Relaxed crystal structures

WSb2O6 (P21/c), relaxed in r2SCAN:
{"group": "P2_1/c", "cell": {"a": 9.357, "b": 4.918, "c": 5.527, "beta": 96.33}, "sites": [["W", "2a", 0, 0, 0], ["Sb", "4e", 0.3321, 0.5481, 0.1368], ["O", "4e", 0.056, 0.2317, 0.2769], ["O", "4e", 0.187, 0.8518, 0.0198], ["O", "4e", 0.4355, 0.8162, 0.3606]]}

LaBi2SbO6 (P21), relaxed in r2SCAN:
{"group": "P2_1", "cell": {"a": 11.579, "b": 5.583, "c": 5.628, "beta": 93.48}, "sites": [["La", "2a", 0.0025, 0, 0.2562], ["Bi", "2a", 0.2267, 0.4766, 0.2742], ["Bi", "2a", 0.222, -0.0084, 0.7879], ["Sb", "2a", 0.4959, -0.0113, 0.2206], ["O", "2a", 0.1293, 0.2551, 0.0101], ["O", "2a", 0.1321, 0.7511, 0.0148], ["O", "2a", 0.1327, 0.2573, 0.516], ["O", "2a", 0.131, 0.7554, 0.5253], ["O", "2a", 0.5581, 0.2138, 0.9864], ["O", "2a", 0.3453, 0.115, 0.2333]]}

LaBi2SbO6 (P2/c), relaxed in r2SCAN:
{"group": "P2/c", "cell": {"a": 11.501, "b": 5.672, "c": 5.604, "beta": 94.78}, "sites": [["La", "2e", 0, 0.2405, 0.25], ["Bi", "4g", 0.2249, 0.2604, 0.7784], ["Sb", "2f", 0.5, 0.3496, 0.25], ["O", "4g", 0.1317, 0.4974, 0.0259], ["O", "4g", 0.1324, 0.0081, 0.5291], ["O", "4g", 0.3966, 0.4366, 0.5471]]}

Ba4Bi2Sb2O11 (Pm), relaxed in r2SCAN:
{"group": "Pm", "cell": {"a": 5.991, "b": 8.716, "c": 6.023, "beta": 92.35}, "sites": [["Ba", "2c", 0, 0.2493, 0], ["Ba", "2c", 0.4694, 0.2497, 0.5224], ["Bi", "1a", 0.9809, 0, 0.5086], ["Bi", "1b", 0.4938, 0.5, 0.0159], ["Sb", "1a", 0.4941, 0, 0.0121], ["Sb", "1b", 0.9689, 0.5, 0.5002], ["O", "1a", 0.2192, 0, 0.8212], ["O", "1a", 0.3108, 0, 0.283], ["O", "1a", 0.6753, 0, 0.7347], ["O", "1a", 0.7778, 0, 0.1864], ["O", "1b", 0.2219, 0.5, 0.2699], ["O", "1b", 0.2514, 0.5, 0.7368], ["O", "1b", 0.7852, 0.5, 0.79], ["O", "2c", 0.0029, 0.2619, 0.5297], ["O", "2c", 0.4932, 0.2324, 0.0104]]}

Sr6Sb2O11 (P1), relaxed in r2SCAN:
{"group": "P1", "cell": {"a": 5.981, "b": 6.036, "c": 8.484, "alpha": 88.54, "beta": 90.5, "gamma": 91.17}, "sites": [["Sr", "1a", 0.51, 0.03, 0.25], ["Sr", "1a", 0.5228, 0.9542, 0.8108], ["Sr", "1a", 0.0151, 0.476, 0.8098], ["Sr", "1a", 0.0354, 0.5333, 0.2584], ["Sr", "1a", 0.0219, 0.0015, 0.0342], ["Sr", "1a", 0.4763, 0.5444, 0.5371], ["Sb", "1a", 0.0043, 0.0113, 0.5454], ["Sb", "1a", 0.5277, 0.4964, 0.0369], ["O", "1a", 0.6019, 0.5387, 0.8064], ["O", "1a", 0.4568, 0.4508, 0.2673], ["O", "1a", 0.3493, 0.2251, 0.9885], ["O", "1a", 0.7031, 0.7714, 0.0778], ["O", "1a", 0.2541, 0.6795, 0.0132], ["O", "1a", 0.8001, 0.3182, 0.0768], ["O", "1a", 0.1066, 0.9455, 0.33], ["O", "1a", 0.9091, 0.0774, 0.7605], ["O", "1a", 0.093, 0.3242, 0.5233], ["O", "1a", 0.2076, 0.7972, 0.6354], ["O", "1a", 0.7001, 0.9074, 0.5005]]}

LaTh2SbO4 (P4/mmm), relaxed in r2SCAN:
{"group": "P4/mmm", "cell": {"a": 4.028, "c": 9.353}, "sites": [["La", "1a", 0, 0, 0], ["Th", "2h", 0.5, 0.5, 0.2835], ["Sb", "1b", 0, 0, 0.5], ["O", "4i", 0, 0.5, 0.1603]]}

LaTh2SbO4 (P4/mmm), relaxed in PBE:
{"group": "P4/mmm", "cell": {"a": 4.038, "c": 9.369}, "sites": [["La", "1a", 0, 0, 0], ["Th", "2h", 0.5, 0.5, 0.2836], ["Sb", "1b", 0, 0, 0.5], ["O", "4i", 0, 0.5, 0.1605]]}
